Relaxed structures: Bi3Ir on amorphous HfSiO4

The learned potential PET-MAD made the oxide and the electrode by melting and quenching. DFT then relaxed the atoms toward forces of 0.1 eV/Å.

A periodic stack of oxide and electrode (Bi30Hf19Ir10O76Si19), relaxed in r2SCAN:
154
Lattice="10.5 0 0 0 10.5 0 0 0 27.6114" pbc="T T T"
O 1.113 1.18 0.043
Hf 3.615 8.134 0.011
O 6.201 1.889 0.08
Si 10.209 1.868 0.516
O 2.084 9.347 0.503
O 7.201 7.548 0.641
Hf 9.235 8.568 0.83
O 5.11 9.359 0.958
O 10.083 6.846 1.143
O 5.778 5.104 1.456
O 3.805 6.869 1.486
Hf 5.775 0.97 1.628
Si 6.403 8.612 1.587
O 7.449 9.887 1.655
O 3.593 1.026 1.834
O 3.171 4.263 1.876
Hf 1.634 0.037 2.089
O 10.288 1.722 2.108
O 8.598 4.856 2.093
Si 4.252 5.451 2.069
O 10.176 9.699 2.18
Si 9.536 6.114 2.48
O 7.537 1.843 2.643
O 5.302 2.67 2.706
Hf 7.005 3.869 2.709
Hf 3.373 2.634 3.019
O 8.633 7.405 3.022
O 6.168 8.087 3.096
O 2.348 9.131 3.23
Hf 8.913 0.57 3.343
O 0.135 5.785 3.584
O 4.453 5.51 3.682
O 1.782 1.309 3.75
Si 7.529 8.074 4.035
O 8.006 9.561 4.332
O 6.995 4.588 4.477
Si 2.538 8.732 4.785
O 3.718 2.216 4.964
O 3.804 7.726 5.02
O 9.369 1.345 5.065
Si 3.982 6.114 5.117
Si 2.494 1.206 5.267
O 7.307 7.112 5.294
O 1.227 7.95 5.325
Hf 0.733 6.04 5.439
O 2.591 5.417 5.554
O 2.842 10.145 5.562
Si 6.774 5.628 5.706
O 10.036 4.076 5.77
O 5.211 5.734 6.107
O 1.493 1.778 6.384
Hf 10.123 2.179 6.658
O 7.666 5.11 6.933
Si 9.255 4.791 7.084
O 10.107 6.161 7.11
O 9.406 3.537 8.077
Bi 1.673 9.172 8.601
Bi 5.428 8.079 8.745
Bi 8.876 0.341 9.303
Bi 2.247 6.069 9.376
Bi 1.466 1.653 9.64
Bi 4.936 0.374 9.723
Bi 9.669 7.736 10.057
Bi 7.449 3.917 10.321
Ir 3.344 8.316 10.559
Ir 0.71 9.877 11.063
Ir 7.175 1.404 11.198
Bi 6.603 7.323 11.395
Bi 10.47 4.207 11.674
Ir 1.087 6.877 11.777
Bi 3.72 5.801 11.954
Bi 5.313 2.918 12.511
Bi 9.248 0.4 12.689
Bi 2.048 1.476 12.684
Bi 5.705 10.028 12.725
Ir 7.946 3.674 13.003
Bi 2.405 8.852 13.113
Bi 9.455 7.09 13.497
Ir 10.347 2.666 13.979
Bi 6.521 5.569 14.415
Bi 1.34 4.777 14.917
Ir 9.088 4.84 15.155
Bi 7.999 9.3 15.322
Bi 7.865 2.154 15.365
Bi 4.518 2.546 15.711
Bi 1.259 1.099 15.886
Ir 10.057 2.957 16.847
Ir 6.484 4.227 16.82
Ir 2.361 3.463 17.094
Bi 8.224 6.442 17.149
Bi 4.191 5.501 17.507
Bi 9.194 0.401 17.954
Bi 0.447 4.943 18.585
Bi 4.661 2.884 18.823
Bi 8.085 3.224 18.827
Bi 1.185 2.152 19.219
O 6.106 6.452 20.242
O 7.072 9.204 20.642
O 4.587 0.26 21.03
Si 6.793 7.654 21.032
O 2.794 6.211 21.536
O 5.48 4.04 21.709
Hf 4.742 5.958 21.779
O 8.158 7.116 21.776
O 2.054 10.267 21.924
Si 3.429 0.579 22.068
O 8.204 3.518 22.128
O 0.23 6.834 22.129
O 5.563 7.894 22.148
O 9.754 9.285 22.181
Hf 6.117 10.067 22.157
O 6.774 1.507 22.403
Si 6.612 3.188 22.41
O 3.123 2.119 22.461
O 1.166 4.363 22.493
Si 1.529 5.929 22.497
Si 9.448 7.73 22.481
O 0.066 1.705 22.984
Hf 0.598 10.241 23.213
O 4.225 10.388 23.442
Hf 8.772 2.377 23.611
Hf 1.74 2.897 23.638
O 4.572 5.835 23.727
O 7.134 9.297 23.806
O 6.692 3.406 24.044
O 1.818 6.31 24.078
O 9.251 7.739 24.171
O 1.234 8.932 24.596
O 2.159 0.933 24.73
Si 3.741 0.417 24.918
O 9.733 3.495 24.903
Si 7.807 8.321 24.869
O 2.596 3.89 25.065
O 10.079 0.335 25.182
O 7.762 1.442 25.28
Hf 3.562 5.604 25.326
O 4.692 1.596 25.361
O 7.25 6.972 25.501
Hf 0.597 7.157 25.511
Hf 6.119 2.821 25.884
Si 8.698 0.361 26.024
O 3.482 9.768 26.04
O 9.973 5.7 26.214
O 8.078 9.348 26.183
Si 9.361 4.233 26.314
O 5.122 4.512 26.292
Hf 1.373 10.135 26.328
O 2.296 6.939 26.52
O 4.839 7.005 26.502
O 7.734 4.284 26.594
O 10.47 8.667 26.85
Hf 6.459 5.957 26.995
O 9.059 0.814 27.544
O 9.996 3.332 27.516

A periodic stack of oxide and electrode (Bi30Hf19Ir10O76Si19), relaxed in r2SCAN:
154
Lattice="10.5 0 0 0 10.5 0 0 0 27.0333" pbc="T T T"
Hf 9.781 4.971 0.021
O 5.002 1.122 0.343
O 1.277 4.78 0.292
O 2.426 0.191 0.378
O 8.741 1.275 0.39
O 3.765 5.567 0.478
O 1.616 7.783 0.481
O 3.194 2.922 0.852
O 7.421 9.076 0.923
Hf 5.632 9.755 0.939
Si 2.672 4.499 1
Hf 1.071 9.611 1.214
O 9.824 3.375 1.537
Hf 8.469 7.559 1.55
Si 9.532 1.811 1.688
O 5.696 4.112 1.854
Hf 4.862 2.397 1.98
O 9.443 5.749 2.003
O 0.35 0.956 2.088
O 6.813 6.584 2.133
O 6.266 0.917 2.481
O 2.655 4.63 2.608
O 9.893 8.76 2.563
O 4.714 9.07 2.56
Si 6.304 5.251 2.873
O 8.651 1.807 3.085
O 2.344 10.093 3.149
Hf 9.45 4.368 3.472
Si 7.401 0.883 3.634
O 7.517 4.448 3.56
Si 3.689 9.309 3.727
O 4.093 2.258 3.808
O 7.89 9.856 3.88
O 0.958 3.105 4.02
Si 1.871 4.501 3.986
O 5.181 5.613 4.009
Hf 1.278 1.054 4.097
O 0.729 5.645 4.067
Si 9.391 9.242 4.061
O 3.138 7.996 4.497
O 10.309 10.427 4.648
O 4.362 10.234 4.917
O 6.871 1.559 4.992
O 9.334 7.92 4.971
O 2.955 4.587 5.166
O 9.342 4.791 5.442
Si 4.467 5.198 5.397
Hf 5.093 2.139 5.514
O 2.156 0.692 5.828
Hf 10.281 6.425 5.817
O 5.265 3.992 6.114
Si 3.056 7.59 6.084
O 4.256 6.512 6.339
Si 3.504 10.443 6.336
O 1.62 6.981 6.391
O 3.312 8.964 6.964
O 4.418 1.051 7.06
Bi 7.393 10.147 7.903
Bi 10.445 9.835 8.005
Bi 7.325 6.901 8.111
Bi 9.008 2.272 8.695
Bi 10.152 6.283 8.883
Ir 8.804 8.58 9.84
Bi 6.475 3.505 10.089
Ir 9.812 0.463 10.571
Ir 7.904 5.941 10.555
Bi 1.254 8.971 10.609
Bi 6.652 10.074 10.874
Bi 1.692 1.956 11.422
Bi 5.59 6.759 11.623
Bi 9.449 4.042 11.678
Ir 7.94 1.815 11.813
Bi 9.68 7.343 12.336
Ir 6.796 4.417 12.699
Bi 3.16 10.119 12.791
Bi 4.059 3.837 13.232
Bi 2.71 6.722 13.32
Bi 9.834 0.202 13.379
Bi 6.483 8.814 13.87
Ir 1.623 1.452 14.225
Bi 6.984 2.171 14.241
Bi 0.792 4.103 14.283
Ir 5.375 6.236 14.465
Ir 8.969 8.368 14.751
Bi 8.033 5.712 14.91
Bi 4.174 0.933 15.559
Ir 2.903 3.398 15.801
Ir 2.954 6.301 16.008
Bi 0.901 8.073 16.165
Bi 4.832 8.169 16.518
Bi 0.82 0.656 16.649
Bi 8.16 10.236 16.648
Bi 5.168 4.561 16.702
Bi 1.355 4.815 17.642
Bi 8.784 7.516 17.576
Bi 2.98 2.03 18.225
Bi 3.851 6.27 18.826
O 0.113 1.654 20.189
O 0.862 9.494 20.337
O 10.053 4.31 20.564
O 9.72 6.938 20.838
O 4.679 3.501 20.87
O 7.548 5.285 20.933
Si 0.271 0.3 21.059
Si 0.287 2.99 21.152
O 1.928 3.212 21.221
Si 9.117 5.484 21.255
O 9.366 10.044 21.609
Si 3.454 2.891 21.732
Hf 5.825 4.856 21.829
Hf 0.364 8.21 21.828
O 3.63 1.308 22.004
O 4.62 6.353 22.104
O 2.396 8.707 22.293
O 1.106 0.543 22.478
O 10.007 2.495 22.49
O 1.253 6.478 22.756
O 9.363 5.396 22.873
O 3.735 3.728 23.134
Hf 3.216 7.14 23.227
Hf 3.035 10.422 23.245
O 6.852 0.626 23.271
Hf 8.46 9.929 23.347
O 7.239 8.368 23.543
O 1.065 4.04 23.616
O 6.545 4.572 23.612
Si 0.296 5.421 23.621
O 10.069 8.576 23.75
O 4.523 8.735 23.812
Hf 0.564 2.147 24.159
O 4.548 0.973 24.644
Si 5.973 8.414 24.552
O 9.316 0.739 24.717
Si 6.159 0.791 24.71
Si 3.398 4.068 24.689
O 1.99 0.67 24.764
O 3.25 5.7 24.774
O 2.159 7.993 24.953
O 0.062 5.92 25.146
O 2.311 3.038 25.333
O 5.823 6.975 25.31
O 7.083 1.882 25.533
Hf 6.27 4.991 25.463
O 6.348 9.797 25.463
O 4.718 3.711 25.593
Hf 0.229 8.008 25.628
O 9.798 2.943 25.671
Si 8.683 1.749 25.867
Hf 3.292 1.482 26.272
O 7.859 4.644 26.489
Hf 3.237 7.202 26.529
O 10.374 9.592 26.732
O 9.304 7.05 26.87
O 4.444 8.621 26.907

A periodic stack of oxide and electrode (Bi30Hf19Ir10O76Si19), relaxed in r2SCAN:
154
Lattice="10.5 0 0 0 10.5 0 0 0 26.9399" pbc="T T T"
O 5.638 9.766 0.122
Hf 1.242 2.417 0.283
O 3.277 5.639 0.491
O 9.86 2.098 0.613
Hf 10.254 6.482 0.723
O 1.187 7.895 0.909
Si 2.124 9.204 0.868
O 8.127 9.963 1.058
O 5.466 7.324 1.234
Si 5.131 8.901 1.411
O 8.818 7.34 1.589
O 1.331 10.485 1.594
O 3.537 9.007 1.679
O 2.203 2.742 2.006
O 7.686 3.005 2.026
Hf 4.363 5.945 2.019
O 4.799 3.765 2.1
O 0.264 5.13 2.113
Si 6.359 3.669 2.677
O 6.03 9.369 2.676
O 4.367 1.331 2.834
Si 3.581 2.719 2.764
Hf 8.22 8.848 2.755
O 6.514 5.28 2.952
Si 0.643 10.491 3.131
O 10.056 9.319 3.261
O 10.368 1.384 3.443
O 3.245 6.594 3.467
Si 0.05 5.175 3.702
O 7.673 0.328 3.923
Hf 8.595 2.037 3.917
O 6.362 2.797 4.037
O 8.942 4.984 4.018
Hf 5.576 0.388 4.069
O 7.653 7.391 4.15
O 3.405 3.451 4.203
Si 7.523 5.817 4.242
O 1.847 10.304 4.196
O 0.681 6.555 4.287
O 0.792 3.96 4.522
Si 2.241 6.737 4.747
O 4.352 9.543 4.724
Si 2.25 3.921 5.27
Si 2.849 9.646 5.293
O 6.809 5.123 5.521
O 2.369 8.107 5.577
O 2.587 5.456 5.702
O 8.288 2.462 5.81
O 5.317 1.406 5.856
Hf 6.487 3.215 6.108
O 2.406 2.934 6.517
O 2.906 0.065 6.616
Hf 3.835 1.772 7.223
O 5.217 3.216 7.614
Bi 6.736 7.934 7.631
Bi 1.283 5.362 8.921
Bi 4.083 8.729 8.882
Bi 8.867 9.245 9.431
Bi 5.444 5.982 9.476
Bi 8.849 5.519 9.729
Bi 1.874 1.079 9.763
Bi 8.65 1.968 9.992
Bi 5.354 1.002 10.17
Ir 0.319 3.376 10.639
Ir 6.336 8.747 10.579
Bi 3.092 3.949 11.007
Bi 1.123 7.715 10.981
Ir 8.948 7.645 11.726
Ir 3.373 1.509 12.193
Bi 3.96 9.334 12.182
Bi 6.456 6.667 12.354
Bi 7.889 10.2 12.436
Bi 0.553 1.339 12.529
Bi 9.6 4.681 12.76
Ir 1.681 3.777 13.345
Ir 0.846 6.727 13.449
Bi 3.46 6.026 13.472
Bi 5.498 2.719 13.728
Ir 4.312 0.112 14.534
Bi 9.037 7.587 14.531
Ir 7.004 0.593 14.91
Bi 1.915 8.717 15.136
Bi 2.305 1.838 15.307
Bi 5.897 8.564 15.347
Bi 8.735 2.637 15.502
Ir 3.593 4.259 15.491
Bi 0.996 5.102 15.793
Bi 9.565 10.199 16.124
Ir 5.058 2.016 16.38
Bi 6.18 4.683 16.538
Bi 3.647 6.706 17.032
Bi 4.203 10.151 17.377
Bi 7.134 0.895 17.722
Bi 3.933 3.627 18.229
O 1.488 5.323 20.157
O 0.706 8.259 20.151
Si 0.812 6.707 20.65
O 3.607 0.38 20.765
O 9.759 6.275 20.83
O 8.962 9.649 20.801
O 6.309 10.004 20.771
O 0.945 0.162 21.124
O 2.155 2.606 21.189
Si 0.02 9.324 21.22
O 6.588 4.816 21.375
Si 4.796 9.97 21.435
Si 2.275 1.024 21.472
O 4.359 8.429 21.499
Si 7.568 9.251 21.516
O 7.357 7.651 21.736
Hf 8.19 5.771 21.858
Hf 1.828 4.45 21.997
O 1.788 6.853 22.022
O 3.675 5.132 22.145
O 8.954 4.059 22.702
O 10.389 8.643 22.696
O 4.964 0.128 22.914
O 8.338 1.342 22.852
Hf 5.385 4.42 22.885
Hf 3.805 7.231 22.972
O 0.262 2.313 23.143
O 7.385 9.586 23.132
O 2.454 0.919 23.153
Si 9.169 2.583 23.313
O 6.222 2.74 23.345
O 0.525 5.373 23.45
O 5.585 6.305 23.533
O 2.473 8.77 23.633
Hf 6.619 0.941 23.875
O 2.381 3.473 23.901
O 8.223 6.264 23.89
Hf 0.938 7.421 23.901
Si 1.608 2.059 24.014
Hf 6.862 7.849 24.076
O 4.931 8.533 24.406
O 2.709 6.43 24.558
Hf 3.607 10.049 24.674
Hf 9.559 5.035 24.817
O 8.949 2.988 24.909
O 4.71 4.136 24.96
O 4.788 1.284 25.148
O 1.422 1.422 25.453
O 10.392 6.794 25.561
Hf 2.837 4.795 25.699
O 7.537 8.575 25.744
O 7.479 0.736 25.752
Si 4.826 2.751 25.892
O 0.968 4.188 26.238
O 2.611 9.619 26.318
O 3.381 2.912 26.621
O 6.184 2.931 26.73
O 8.835 4.839 26.735
Si 7.258 9.889 26.67
Hf 8.225 2.898 26.872

A periodic stack of oxide and electrode (Bi30Hf19Ir10O76Si19), relaxed in r2SCAN:
154
Lattice="10.5 0 0 0 10.5 0 0 0 26.8147" pbc="T T T"
O 9.179 2.372 0.121
O 3.822 3.627 0.239
Si 0.237 2.064 0.329
O 0.421 0.449 0.493
O 9.64 7.001 0.492
O 1.595 5.055 0.675
O 3.382 10.494 0.681
Hf 4.832 1.793 0.82
O 6.542 2.768 0.773
Si 8.074 3.042 1.101
O 8.404 4.595 1.222
Hf 0.887 6.811 1.21
O 6.867 7.675 1.324
O 9.284 9.31 1.6
O 0.753 2.676 1.762
O 1.475 8.981 1.848
Si 0.152 10.057 1.812
O 3.569 5.911 1.852
Hf 2.626 3.812 2.053
Hf 8.389 6.335 2.141
Si 3.049 9.661 2.053
O 6.052 0.544 2.174
O 4.228 8.615 2.199
O 3.599 2.172 2.322
O 8.37 2.168 2.56
O 10.299 6.293 2.889
O 0.15 0.401 3.192
Si 7.034 1.319 3.227
Hf 5.92 8.598 3.281
Si 3.795 6.107 3.49
O 2.818 10.387 3.511
O 7.591 5.256 3.637
Hf 10.467 2.563 3.699
O 1.312 4.106 3.653
O 7.936 7.858 3.705
O 3.766 4.484 3.839
O 5.146 6.876 3.885
O 2.363 6.709 4.015
O 7.675 0.093 4.11
O 6.355 2.405 4.17
O 5.063 9.631 4.715
O 9.586 4.016 4.788
Hf 0.708 5.81 4.77
O 10.424 8.35 4.918
Si 3.736 0.008 4.953
O 1.29 1.866 4.999
Si 8.211 4.883 5.049
Si 8.843 7.908 5.062
Hf 0.827 10.265 5.066
O 4.071 1.532 5.376
Hf 2.862 3.383 5.393
O 9.043 6.321 5.564
Si 8.068 0.042 5.736
O 9.633 0.496 5.815
O 2.569 9.914 5.923
Hf 5.964 2.655 6.113
O 7.272 4.199 6.128
O 1.646 4.795 6.115
O 8.059 8.921 6.061
O 7.07 0.975 6.542
O 4.381 3.787 6.487
Bi 9.881 2.581 8.618
Bi 5.162 0.043 9.218
Bi 2.495 3.661 9.188
Bi 8.46 5.484 9.332
Bi 1.806 0.068 9.369
Bi 1.608 6.654 9.397
Bi 5.789 3.109 9.46
Bi 8.698 10.313 9.789
Ir 0.139 4.436 10.581
Ir 8.218 3.118 10.761
Bi 3.594 8.293 10.947
Bi 6.97 7.871 11.095
Ir 6.619 1.113 11.296
Bi 1.72 2.091 11.614
Bi 10.088 7.539 11.887
Ir 8.05 5.447 12.076
Bi 5.372 4.962 12.353
Bi 8.835 0.332 12.819
Bi 4.643 1.821 12.976
Bi 9.843 3.625 13.148
Ir 7.166 3.039 13.207
Bi 2.027 9.854 13.631
Bi 5.563 9.175 13.716
Ir 8.177 8.195 13.808
Bi 1.95 5.834 13.909
Ir 0.399 7.961 14.548
Bi 7.745 5.732 14.874
Ir 3.338 7.996 15.091
Bi 2.139 2.395 15.34
Ir 4.33 0.501 15.501
Bi 4.656 5.616 15.457
Bi 6.769 1.889 15.687
Ir 1.183 10.417 16.151
Bi 0.056 5.054 16.255
Bi 9 9.049 16.265
Bi 9.82 1.715 16.837
Bi 5.292 8.797 16.896
Bi 1.565 7.82 17.139
Bi 4.349 2.832 17.361
Bi 3.093 0.1 18.118
O 0.023 8.352 19.827
O 8.267 9.795 20.35
O 6.678 1.351 20.45
O 4.807 3.218 20.571
Si 9.733 9.41 20.809
O 0.473 5.934 21.131
Si 0.613 7.501 21.129
Si 7.094 0.007 21.232
Si 6.145 2.655 21.261
O 1.723 3.3 21.266
O 5.841 9.465 21.333
O 0.177 0.062 21.373
O 7.333 3.705 21.571
O 1.889 8.257 21.715
O 3.133 0.743 21.897
Hf 3.436 2.701 21.962
O 9.779 8.192 22.048
O 3.244 5.153 22.318
Hf 1.203 4.687 22.517
Hf 1.732 10.141 22.547
O 4.642 7.438 22.58
O 7.6 0.332 22.733
Si 5.734 8.624 22.718
O 5.547 2.232 22.775
O 7.174 7.993 23.038
Si 4.286 5.988 23.187
Hf 7.297 4.224 23.466
O 0.137 3.407 23.659
O 5.574 5.182 23.671
O 8.72 5.526 23.699
Hf 8.891 7.44 23.78
O 2.64 3.145 23.853
O 0.899 6.588 23.912
O 5.237 9.681 23.895
O 1.221 0.869 24.047
Hf 6.641 1.009 24.365
Si 1.241 2.451 24.357
O 2.478 8.9 24.353
O 3.422 6.341 24.613
O 7.451 2.74 24.694
Si 2.036 7.351 24.725
O 9.826 8.7 25.031
Hf 3.99 9.776 25.522
O 4.894 1.058 25.676
O 7.472 7.517 25.663
O 7.549 10.438 25.8
O 1.178 2.594 25.986
O 4.999 8.361 26.326
O 2.098 7.324 26.371
Hf 8.636 8.995 26.494
Hf 3.611 5.53 26.624
O 5.546 5.863 26.643
Si 6.198 7.32 26.653

A periodic stack of oxide and electrode (Bi30Hf19Ir10O76Si19), relaxed in r2SCAN:
154
Lattice="10.5 0 0 0 10.5 0 0 0 27.9894" pbc="T T T"
Hf 8.576 5.388 0.2
O 1.553 9.392 0.259
O 10.096 2.33 0.366
O 7.165 4.088 0.621
O 4.415 7.902 0.565
Si 5.842 3.215 0.901
O 4.422 4.116 1.06
O 9.412 9.999 1.287
Hf 1.071 6.137 1.565
O 7.648 6.679 1.645
O 3.187 6.055 1.831
Hf 7.887 8.664 1.779
Si 1.8 9.422 1.862
Hf 9.925 1.362 2.01
O 9.859 5.175 2.001
O 6.093 9.342 1.995
Si 4.663 8.543 2.095
O 5.887 2.454 2.308
O 1.838 4.032 2.322
Si 3.402 4.513 2.343
O 0.937 8.109 2.332
O 3.332 9.441 2.327
O 1.144 0.279 2.52
O 8.18 1.432 2.817
O 4.827 7.514 3.301
Si 7.048 2.403 3.456
O 8.882 8.022 3.471
O 7.621 3.917 3.648
Hf 7.999 5.864 3.63
O 0.144 2.301 3.749
O 4.097 4.231 3.742
O 1.351 6.15 3.678
Hf 0.537 4.324 4.024
Hf 0.153 7.617 4.367
Hf 1.456 0.9 4.525
O 3.271 1.373 4.529
O 9.658 5.694 4.741
O 1.501 9.28 4.661
O 6.475 1.716 4.787
O 6.814 6.551 4.967
O 1.951 3.966 5.307
Si 3.563 4.333 5.324
Hf 5.07 7.353 5.3
O 4.563 9.495 5.357
Hf 4.804 1.354 5.75
O 3.843 5.865 5.72
O 4.356 3.236 6.19
O 0.172 8.112 6.333
Si 1.254 9.315 6.348
O 0.878 0.405 6.376
Si 4.197 9.356 6.973
O 2.597 9.007 7.176
O 5.042 8.023 7.281
O 4.536 0.35 7.488
Bi 8.126 9.794 8.095
Bi 6.726 4.986 8.313
Bi 9.291 3.546 8.669
Bi 6.904 1.835 9.354
Bi 0.121 10.368 9.68
Bi 6.718 7.717 9.88
Bi 10.171 7.291 10.026
Bi 5.222 5.053 11.202
Bi 9.272 4.491 11.583
Bi 8.54 9.983 11.831
Bi 2.128 4.298 11.864
Ir 8.447 7.232 12.177
Ir 0.539 6.368 12.636
Bi 6.048 2.408 12.842
Bi 1.507 9.06 12.755
Ir 7.117 4.941 13.201
Bi 5.981 7.538 13.291
Bi 10.073 1.617 13.437
Bi 2.852 6.395 14.124
Ir 9.701 8.649 14.143
Bi 2.729 2.542 14.748
Bi 9.72 5.021 14.714
Ir 7.989 2.8 14.778
Bi 7.494 0.035 15.061
Ir 1.232 0.178 15.057
Ir 7.91 6.93 15.13
Bi 3.915 10.028 15.234
Bi 5.716 4.806 15.501
Ir 5.387 2.001 15.766
Bi 0.949 8.135 16.226
Ir 9.589 1.191 16.629
Ir 8.797 8.908 16.713
Bi 0.722 3.327 17.333
Bi 7.636 2.99 17.48
Bi 6.473 7.641 17.46
Bi 9.155 6.301 17.712
Bi 1.384 0.266 17.849
Bi 3.91 3.083 17.855
Bi 4.987 0.266 18.055
Bi 8.286 0.032 18.735
O 8.763 7.677 20.42
Hf 7.359 6.262 20.743
O 5.387 6.017 20.761
O 0.031 9.663 20.922
O 8.241 4.534 20.967
Si 9.666 8.421 21.518
O 2.028 1.547 21.554
O 9.585 2.297 21.796
O 3.936 3.429 21.802
O 4.613 0.829 21.906
Hf 0.304 0.775 21.99
Si 3.471 1.932 22.141
Si 9.179 3.84 22.091
Hf 4.168 5.35 22.099
O 2.347 6.039 22.142
O 0.041 4.708 22.241
O 0.122 7.379 22.3
O 7.392 6.914 22.608
O 8.695 9.157 22.633
Si 0.853 6.015 22.753
O 6.125 9.154 23.344
Si 7.513 8.315 23.391
O 8.332 3.861 23.488
O 7.043 1.508 23.627
Hf 5.454 0.427 23.664
O 0.595 10.477 23.741
O 3.413 1.771 23.836
O 5.131 5.739 23.78
Si 7.483 2.851 24.416
O 0.916 5.94 24.375
O 3.446 4.175 24.75
O 6.08 3.522 24.894
Si 2.803 2.72 25.045
Si 4.991 4.719 25.011
O 7.964 8.184 24.955
O 1.206 2.767 25.127
Si 0.991 9.925 25.187
O 2.58 9.845 25.394
O 5.111 0.393 25.687
O 8.422 2.45 25.674
O 0.392 8.435 25.709
Hf 0.917 6.412 26.241
O 0.116 0.324 26.306
O 5.687 8.218 26.265
Hf 10.185 2.694 26.423
Si 7.248 7.865 26.374
O 3.373 2.233 26.473
O 5.025 5.251 26.519
O 2.844 7.274 26.48
Hf 3.937 9.065 26.691
O 9.99 4.701 26.782
O 7.607 6.355 26.8
Si 4.583 1.276 26.965
Hf 10.154 9.205 27.53
O 8.047 8.748 27.565
O 5.698 2.196 27.658
O 1.897 5.379 27.755
Hf 3.819 6.074 27.809
O 4.055 0.111 27.928
O 10.328 7.105 27.979

A periodic stack of oxide and electrode (Bi30Hf19Ir10O76Si19), relaxed in r2SCAN:
154
Lattice="10.5 0 0 0 10.5 0 0 0 26.8384" pbc="T T T"
O 5.284 4.002 0.028
Si 3.701 4.339 0.095
O 7.276 5.606 0.141
O 3.258 5.909 0.147
Si 6.427 7.009 0.136
O 3.256 8.617 0.153
Si 6.885 4.034 0.272
Si 2.857 10.19 0.273
O 7.346 8.241 0.569
O 0.052 6.321 0.847
Si 10.325 0.015 0.935
O 6.681 0.468 0.927
Si 3.643 7.253 1
O 3.961 0.504 1.124
O 1.485 10.493 1.189
O 5.229 7.035 1.254
O 3.227 3.66 1.502
O 7.482 3.507 1.669
O 9.612 9.304 1.679
O 10.032 1.371 1.79
Si 5.366 0.619 1.913
O 0.298 3.603 2.233
Hf 7.697 9.322 2.166
O 2.821 7.352 2.356
Hf 0.316 5.552 2.629
Hf 8.907 2.853 2.805
O 5.335 1.882 2.877
O 5.561 9.763 2.854
Hf 1.213 1.585 3.037
Si 3.266 3.98 3.072
O 8.094 0.69 3.32
O 2.158 5.098 3.406
O 7.563 7.969 3.564
O 9.206 4.849 3.707
O 2.834 2.568 3.802
O 4.643 4.34 3.826
O 1.298 0.052 4.131
O 0.614 7.023 4.189
Hf 2.831 6.964 4.34
O 10.388 2.272 4.428
O 4.885 7.164 4.39
O 7.762 2.835 4.612
Si 7.708 1.179 4.814
Hf 4.797 2.204 4.805
Hf 5.042 9.34 4.786
O 3.131 8.805 4.961
O 6.221 0.718 5.208
Si 7.558 7.671 5.153
O 3.798 0.572 5.463
O 7.252 6.063 5.517
Hf 8.767 4.631 5.63
Hf 5.12 5.425 5.608
O 9.024 8.104 5.646
Si 10.464 7.371 5.675
O 8.808 0.782 5.928
O 3.259 5.773 5.899
O 6.481 8.592 5.914
Si 10.066 1.833 6.017
Hf 1.959 10.14 5.958
O 5.41 3.521 6.13
O 10.11 5.896 6.282
O 0.977 8.396 6.384
O 0.844 1.148 6.666
O 9.542 3.179 6.731
Bi 1.744 3.548 8.723
Bi 3.752 9.646 8.68
Bi 5.887 6.386 8.772
Bi 6.882 9.331 8.81
Bi 4.356 2.124 8.997
Bi 0.153 9.248 9.641
Ir 1.831 0.972 9.816
Bi 9.712 1.763 10.205
Bi 8.245 5.079 10.22
Ir 8.164 10.076 10.98
Bi 2.065 5.158 11.267
Bi 6.261 1.634 11.512
Bi 2.793 9.182 11.532
Bi 5.098 5.772 11.678
Bi 9.161 7.619 11.9
Bi 2.322 2.067 12.229
Ir 7.067 4.095 12.516
Bi 6.165 8.777 12.476
Bi 9.692 3.574 12.905
Ir 4.393 0.459 13.106
Bi 9.541 0.323 13.467
Bi 0.831 6.453 14.322
Bi 5.327 2.889 14.398
Ir 8.278 8.502 14.399
Ir 7.978 2.378 14.715
Bi 7.627 5.633 14.856
Bi 2.147 10.222 14.852
Bi 4.066 6.15 15.002
Bi 6.312 10.426 15.332
Ir 10.195 4.151 15.503
Ir 9.041 0.184 16.118
Ir 0.113 8.448 16.057
Ir 0.834 1.787 16.51
Bi 2.207 4.143 16.683
Bi 8.029 8.348 17.116
Bi 2.693 7.975 17.163
Bi 8.689 2.62 17.282
Bi 3.2 0.878 17.45
Bi 10.369 6.118 17.466
Bi 0.3 10.194 18.235
O 9.553 4.51 19.88
O 9.316 7.181 20.383
O 2.124 2.753 20.484
O 10.185 1.498 20.57
Si 8.741 5.648 20.697
O 7.157 5.502 20.773
Hf 0.274 3.341 20.936
O 7.808 0.767 21.502
O 4.029 4.263 21.497
Si 2.931 3.177 21.83
Si 9.3 1.218 21.893
O 6.203 2.839 21.85
Si 9.963 7.29 21.906
Hf 5.853 4.783 22.119
O 1.039 7.523 22.072
O 9.529 5.684 22.207
Si 6.61 1.405 22.403
O 9.362 2.831 22.448
O 1.566 3.959 22.535
O 5.427 0.342 22.565
O 9.133 8.32 22.808
O 9.955 0.31 23.013
O 3.277 2.065 22.97
O 4.722 6.114 23.255
O 6.65 7.876 23.29
O 2.064 9.952 23.313
O 7.125 4.705 23.686
Hf 2.069 7.929 23.713
Hf 3.889 0.311 23.806
O 7.384 1.746 23.866
O 4.081 8.535 23.939
Si 5.285 7.4 24.013
Si 8.041 8.301 24.013
Hf 8.498 3.562 24.225
Hf 1.36 3.99 24.544
Hf 0.597 0.238 24.596
O 1.538 6.133 24.633
O 0.483 2.24 24.695
O 7.765 9.693 24.775
O 9.984 4.703 25.106
O 8.615 7.231 25.083
O 0.696 8.51 25.062
O 5.202 0.634 25.306
O 5.65 7.17 25.572
O 2.531 0.296 25.657
Hf 7.041 0.765 25.663
O 2.905 3.685 25.715
Hf 10.368 6.679 25.755
O 7.58 2.984 26.032
O 9.879 0.22 26.26
